Relaxed crystal structures

TmTa2B6 (P6/mmm), relaxed in r2SCAN:
{"group": "P6/mmm", "cell": {"a": 5.416, "c": 3.433}, "sites": [["Tm", "1a", 0, 0, 0], ["Ta", "2c", "1/3", "2/3", 0], ["B", "6k", 0.3378, 0, 0.5]]}

Ta3B4 (Immm), relaxed in r2SCAN:
{"group": "Immm", "cell": {"a": 3.286, "b": 13.993, "c": 3.137}, "sites": [["Ta", "2c", 0.5, 0.5, 0], ["Ta", "4g", 0, 0.1851, 0], ["B", "4g", 0, 0.3662, 0], ["B", "4h", 0, 0.4359, 0.5]]}

TmTa3B8 (P6/mmm), relaxed in r2SCAN:
{"group": "P6/mmm", "cell": {"a": 3.117, "c": 13.663}, "sites": [["Tm", "1a", 0, 0, 0], ["Ta", "2e", 0, 0, 0.2633], ["Ta", "1b", 0, 0, 0.5], ["B", "4h", "1/3", "2/3", 0.1396], ["B", "4h", "1/3", "2/3", 0.3803]]}

TmHf3B8 (P6/mmm), relaxed in r2SCAN:
{"group": "P6/mmm", "cell": {"a": 3.157, "c": 14.239}, "sites": [["Tm", "1a", 0, 0, 0], ["Hf", "2e", 0, 0, 0.2564], ["Hf", "1b", 0, 0, 0.5], ["B", "4h", "1/3", "2/3", 0.1348], ["B", "4h", "1/3", "2/3", 0.3781]]}

TmTa5B12 (P6/mmm), relaxed in r2SCAN:
{"group": "P6/mmm", "cell": {"a": 3.111, "c": 20.228}, "sites": [["Tm", "1a", 0, 0, 0], ["Ta", "2e", 0, 0, 0.178], ["Ta", "2e", 0, 0, 0.3379], ["Ta", "1b", 0, 0, 0.5], ["B", "4h", "1/3", "2/3", 0.0945], ["B", "4h", "1/3", "2/3", 0.257], ["B", "4h", "1/3", "2/3", 0.419]]}

TmTa5B12 (P6/mmm), relaxed in r2SCAN:
{"group": "P6/mmm", "cell": {"a": 5.375, "c": 6.752}, "sites": [["Tm", "1a", 0, 0, 0], ["Ta", "2c", "1/3", "2/3", 0], ["Ta", "1b", 0, 0, 0.5], ["Ta", "2d", "1/3", "2/3", 0.5], ["B", "12n", 0.3352, 0, 0.2549]]}

TmTa4B10 (Cmmm), relaxed in r2SCAN:
{"group": "Cmmm", "cell": {"a": 15.524, "b": 5.396, "c": 3.385}, "sites": [["Tm", "2a", 0, 0, 0], ["Ta", "4g", 0.2022, 0, 0], ["Ta", "4g", 0.3977, 0, 0], ["B", "4j", 0, 0.3382, 0.5], ["B", "8q", 0.2004, 0.3329, 0.5], ["B", "8q", 0.3981, 0.3308, 0.5]]}

Ta3B8 (Fmmm), relaxed in r2SCAN:
{"group": "Fmmm", "cell": {"a": 6.082, "b": 10.52, "c": 6.581}, "sites": [["Ta", "4b", 0, 0, 0.5], ["Ta", "8e", 0.25, 0.25, 0], ["B", "16m", 0, 0.1646, 0.2419], ["B", "16k", 0.25, 0.0822, 0.25]]}

TmTa5B12 (Pmmm), relaxed in r2SCAN:
{"group": "Pmmm", "cell": {"a": 9.312, "b": 5.387, "c": 3.37}, "sites": [["Tm", "1a", 0, 0, 0], ["Ta", "2i", 0.3369, 0, 0], ["Ta", "1f", 0.5, 0.5, 0], ["Ta", "2k", 0.1707, 0.5, 0], ["B", "2n", 0, 0.3381, 0.5], ["B", "4z", 0.3349, 0.3328, 0.5], ["B", "2p", 0.5, 0.1675, 0.5], ["B", "4z", 0.1706, 0.1689, 0.5]]}

TmTa5B12 (R-3m), relaxed in r2SCAN:
{"group": "R-3m", "cell": {"a": 5.377, "c": 20.236}, "sites": [["Tm", "3a", 0, 0, 0], ["Ta", "6c", 0, 0, 0.3339], ["Ta", "3b", 0, 0, 0.5], ["Ta", "6c", 0, 0, 0.1651], ["B", "36i", 0.3354, 0.0002, 0.085]]}

TmTa5B12 (Immm), relaxed in r2SCAN:
{"group": "Immm", "cell": {"a": 9.33, "b": 5.382, "c": 6.725}, "sites": [["Tm", "2a", 0, 0, 0], ["Ta", "4e", 0.3328, 0, 0], ["Ta", "2c", 0.5, 0.5, 0], ["Ta", "4f", 0.1658, 0.5, 0], ["B", "8l", 0, 0.3352, 0.2538], ["B", "16o", 0.1676, 0.1678, 0.2528]]}

TmTa5B12 (Pmmm), relaxed in r2SCAN:
{"group": "Pmmm", "cell": {"a": 3.101, "b": 16.142, "c": 3.387}, "sites": [["Tm", "1a", 0, 0, 0], ["Ta", "2o", 0.5, 0.1722, 0], ["Ta", "2m", 0, 0.3346, 0], ["Ta", "1f", 0.5, 0.5, 0], ["B", "2p", 0.5, 0.0619, 0.5], ["B", "2n", 0, 0.1161, 0.5], ["B", "2n", 0, 0.2261, 0.5], ["B", "2p", 0.5, 0.2811, 0.5], ["B", "2p", 0.5, 0.3904, 0.5], ["B", "2n", 0, 0.4453, 0.5]]}

TmTa5B12 (Pmmm), relaxed in r2SCAN:
{"group": "Pmmm", "cell": {"a": 3.109, "b": 5.383, "c": 10.112}, "sites": [["Tm", "1a", 0, 0, 0], ["Ta", "1f", 0.5, 0.5, 0], ["Ta", "2q", 0, 0, 0.3406], ["Ta", "2t", 0.5, 0.5, 0.3403], ["B", "4u", 0, 0.3358, 0.1737], ["B", "4v", 0.5, 0.1689, 0.175], ["B", "2n", 0, 0.3334, 0.5], ["B", "2p", 0.5, 0.1665, 0.5]]}

TaB2 (R-3m), relaxed in PBEsol:
{"group": "R-3m", "cell": {"a": 3.061, "c": 31.406}, "sites": [["Ta", "3a", 0, 0, 0], ["Ta", "6c", 0, 0, 0.1041], ["B", "6c", 0, 0, 0.1761], ["B", "6c", 0, 0, 0.2805], ["B", "6c", 0, 0, 0.3862]]}

TaB2 (R-3m), relaxed in PBEsol:
{"group": "R-3m", "cell": {"a": 3.076, "c": 60.894}, "sites": [["Ta", "6c", 0, 0, 0.0271], ["Ta", "6c", 0, 0, 0.0808], ["Ta", "6c", 0, 0, 0.1344], ["B", "6c", 0, 0, 0.1716], ["B", "6c", 0, 0, 0.2253], ["B", "6c", 0, 0, 0.2792], ["B", "6c", 0, 0, 0.3334], ["B", "6c", 0, 0, 0.3873], ["B", "6c", 0, 0, 0.4416]]}

TaB2 (R-3m), relaxed in PBEsol:
{"group": "R-3m", "cell": {"a": 3.072, "c": 51.078}, "sites": [["Ta", "3a", 0, 0, 0], ["Ta", "6c", 0, 0, 0.0642], ["Ta", "6c", 0, 0, 0.1282], ["B", "6c", 0, 0, 0.1725], ["B", "6c", 0, 0, 0.2366], ["B", "6c", 0, 0, 0.3011], ["B", "6c", 0, 0, 0.3655], ["B", "6c", 0, 0, 0.4303]]}

TmTa5B12 (P2/m), relaxed in r2SCAN:
{"group": "P2/m", "cell": {"a": 6.219, "b": 3.372, "c": 8.212, "beta": 100.91}, "sites": [["Tm", "1a", 0, 0, 0], ["Ta", "1d", 0.5, 0, 0], ["Ta", "2m", 0.3377, 0, 0.3382], ["Ta", "2m", 0.8311, 0, 0.3377], ["B", "2n", 0.2823, 0.5, 0.1138], ["B", "2n", 0.7743, 0.5, 0.1134], ["B", "2n", 0.0569, 0.5, 0.2268], ["B", "2n", 0.5555, 0.5, 0.2232], ["B", "2n", 0.1112, 0.5, 0.4452], ["B", "2n", 0.6112, 0.5, 0.4448]]}
